Relaxed structures: Fm-3m Pt(111) on R-3m NaTlO2(10-14)

10 cells of Pt(111) on 3 of NaTlO2(10-14), with [2-31] along [3-2-1-1]; the film is strained by +2.0% and −2.0% in the plane and +0.1% along its normal. The learned potential PET-MAD placed the film on the substrate, for up to three pairs of terminations. DFT then relaxed up to 6 Å on each side of the interface, with the rest of the substrate held and the rest of the film rigid, and the same atoms of each slab alone.

The interface (Na30O60Pt60Tl30), relaxed in r2SCAN+rVV10:
180
Lattice="3.3565 6.6583 0 -6.7131 6.6583 0 0 0 50.4" pbc="T T F"
Na -1.676 4.779 7.604
Na 1.681 4.779 7.604
O -3.349 6.567 7.574
O 0.007 6.567 7.574
Na -1.676 11.437 7.604
O -3.349 13.225 7.574
O -0.007 2.926 7.69
Tl -5.031 8.011 7.685
Tl -1.675 8.011 7.685
Tl 1.682 8.011 7.685
O -3.363 9.585 7.69
O -0.007 9.585 7.69
Tl 0 3.103 10.015
Na -3.357 6.441 10.033
Na -0.001 6.44 10.033
O -5.035 8.204 9.993
O -1.679 8.204 9.993
O 1.678 8.204 9.993
Tl -3.357 9.761 10.015
Tl 0 9.761 10.015
Na -3.357 13.099 10.033
O -1.679 4.68 10.068
O 1.678 4.68 10.068
O -1.679 11.338 10.068
O 0 3.227 12.316
O -3.357 9.886 12.316
O 0 9.886 12.316
Tl -1.678 4.801 12.381
Tl 1.678 4.801 12.381
O -3.357 6.375 12.446
O 0 6.375 12.446
Na -5.035 8.13 12.381
Na -1.678 8.13 12.381
Na 1.678 8.13 12.381
Tl -1.678 11.46 12.381
O -3.357 13.034 12.446
Na 0 3.164 14.745
O -1.678 4.919 14.68
O 1.678 4.919 14.68
Tl -3.357 6.493 14.745
Tl 0 6.493 14.745
Na -3.357 9.823 14.745
Na 0 9.823 14.745
O -1.678 11.578 14.68
Tl -3.357 13.152 14.745
O -5.035 8.068 14.81
O -1.678 8.068 14.81
O 1.678 8.068 14.81
O -3.357 6.612 17.044
O 0 6.612 17.044
O -3.357 13.27 17.044
Na -1.678 4.856 17.108
Na 1.678 4.856 17.108
Tl -5.035 8.185 17.108
Tl -1.678 8.185 17.108
Tl 1.678 8.185 17.108
Na -1.678 11.515 17.108
O 0 3.101 17.173
O -3.357 9.759 17.173
O 0 9.759 17.173
O -5.035 8.303 19.407
O -1.678 8.303 19.407
O 1.678 8.303 19.407
Tl 0 3.219 19.472
O -1.678 4.793 19.537
O 1.678 4.793 19.537
Na -3.357 6.548 19.472
Na 0 6.548 19.472
Tl -3.357 9.878 19.472
Tl 0 9.878 19.472
O -1.678 11.452 19.537
Na -3.357 13.207 19.472
O -3.357 3.337 21.771
O 0 3.337 21.771
Tl -1.678 4.911 21.836
Tl 1.678 4.911 21.836
Na -5.035 8.241 21.836
Na -1.678 8.241 21.836
Na 1.678 8.24 21.836
O -3.357 9.996 21.771
Tl -1.678 11.57 21.836
O -3.357 6.485 21.9
O 0 6.485 21.9
O -3.357 13.144 21.9
O -5.035 5.029 24.134
O -1.678 5.029 24.134
O 1.678 5.029 24.134
Na 0 3.274 24.199
Tl -3.356 6.603 24.199
Tl 0 6.603 24.199
Na -3.357 9.932 24.199
Na 0 9.932 24.199
Tl -3.357 13.262 24.199
O -5.035 8.177 24.264
O -1.678 8.177 24.264
O 1.678 8.177 24.264
O -0.015 6.681 26.445
O -6.67 6.705 26.493
O -3.389 6.754 26.478
Tl -1.667 8.327 26.526
Tl 1.67 8.298 26.501
Na -1.672 4.946 26.583
Na 1.656 4.949 26.584
Na -5.012 4.977 26.587
Tl -5.031 8.302 26.577
O 0.06 3.188 26.707
O -0.005 9.927 26.683
O -3.403 9.909 26.785
O -1.691 8.334 28.72
O 1.657 8.278 28.661
Na -3.248 6.663 28.825
Na -0.015 6.577 28.855
Na -3.358 13.253 28.874
Tl -0.082 3.175 29.035
Tl -0.01 9.888 28.995
O -5.012 8.346 29.115
Tl -3.303 10.008 29.051
O 1.519 4.789 29.25
O -1.655 4.876 29.157
O -4.832 5.109 29.209
Pt -1.735 5.088 31.248
Pt -4.497 5.566 31.226
Pt -5.015 8.253 31.294
Pt 1.076 4.495 31.354
Pt -0.967 2.387 31.539
Pt -2.271 7.737 31.465
Pt 0.368 7.096 31.645
Pt -0.302 9.695 31.627
Pt -3.047 10.326 31.646
Pt 3.011 6.387 31.659
Pt -2.741 6.09 33.548
Pt 0.665 2.839 33.651
Pt -0.087 5.449 33.718
Pt -5.359 6.846 33.67
Pt -2.066 3.493 33.791
Pt -3.414 8.775 33.774
Pt -1.438 10.836 33.828
Pt 1.954 7.531 33.88
Pt -0.757 8.15 33.88
Pt -4.123 11.512 33.852
Pt 0.193 1.316 36.005
Pt -0.495 3.937 35.993
Pt -3.194 4.643 35.995
Pt -1.22 6.58 36.018
Pt -3.856 7.262 35.975
Pt -4.548 9.94 36.007
Pt -2.539 12.001 36.03
Pt 1.459 5.967 36.06
Pt 0.815 8.638 36.066
Pt -1.881 9.3 36.06
Pt -0.987 2.44 38.267
Pt 1.028 4.437 38.267
Pt -1.658 5.103 38.267
Pt -4.343 5.769 38.267
Pt 3.041 6.435 38.267
Pt 0.356 7.1 38.267
Pt -2.329 7.766 38.267
Pt -5.014 8.432 38.267
Pt -0.315 9.764 38.267
Pt -3 10.43 38.267
Pt 0.567 2.89 40.516
Pt -2.118 3.556 40.516
Pt -0.104 5.554 40.516
Pt -2.79 6.219 40.516
Pt -5.475 6.885 40.516
Pt 1.91 7.551 40.516
Pt -0.776 8.217 40.516
Pt -3.461 8.883 40.516
Pt -1.447 10.88 40.516
Pt -4.132 11.546 40.516
Pt 0.108 1.34 42.805
Pt -0.563 4.003 42.805
Pt -3.248 4.669 42.805
Pt 1.451 6.001 42.805
Pt -1.234 6.667 42.805
Pt -3.92 7.333 42.805
Pt 0.78 8.664 42.805
Pt -1.905 9.33 42.805
Pt -4.591 9.996 42.805
Pt -2.577 11.993 42.805

The strained slab of Fm-3m Pt(111) alone (Pt60), relaxed in r2SCAN+rVV10:
60
Lattice="3.3565 6.6583 0 -6.7131 6.6583 0 0 0 25.6" pbc="T T F"
Pt -0.917 2.348 7.184
Pt 1.097 4.345 7.184
Pt -1.589 5.011 7.185
Pt -4.274 5.677 7.185
Pt 3.111 6.343 7.184
Pt 0.425 7.009 7.185
Pt -2.26 7.674 7.185
Pt -4.945 8.34 7.185
Pt -0.246 9.672 7.184
Pt -2.931 10.338 7.184
Pt 0.626 2.808 9.456
Pt -2.059 3.473 9.456
Pt -0.045 5.471 9.456
Pt -2.73 6.137 9.456
Pt -5.415 6.803 9.456
Pt 1.969 7.469 9.456
Pt -0.716 8.134 9.456
Pt -3.401 8.8 9.456
Pt -1.388 10.798 9.456
Pt -4.073 11.464 9.456
Pt 0.146 1.278 11.691
Pt -0.525 3.941 11.691
Pt -3.21 4.607 11.691
Pt 1.489 5.939 11.691
Pt -1.196 6.605 11.691
Pt -3.881 7.271 11.691
Pt 0.818 8.602 11.691
Pt -1.867 9.268 11.691
Pt -4.553 9.934 11.691
Pt -2.539 11.932 11.691
Pt -1 2.411 13.924
Pt 1.014 4.409 13.924
Pt -1.671 5.075 13.924
Pt -4.356 5.74 13.924
Pt 3.028 6.406 13.924
Pt 0.343 7.072 13.924
Pt -2.342 7.738 13.924
Pt -5.027 8.404 13.924
Pt -0.328 9.735 13.924
Pt -3.014 10.401 13.924
Pt 0.554 2.862 16.174
Pt -2.131 3.528 16.174
Pt -0.117 5.525 16.174
Pt -2.803 6.191 16.174
Pt -5.488 6.857 16.174
Pt 1.897 7.523 16.174
Pt -0.789 8.189 16.174
Pt -3.474 8.854 16.174
Pt -1.46 10.852 16.174
Pt -4.145 11.518 16.174
Pt 0.095 1.312 18.463
Pt -0.576 3.975 18.463
Pt -3.261 4.641 18.463
Pt 1.438 5.973 18.463
Pt -1.247 6.638 18.463
Pt -3.933 7.304 18.463
Pt 0.767 8.636 18.463
Pt -1.919 9.302 18.463
Pt -4.604 9.968 18.463
Pt -2.59 11.965 18.463
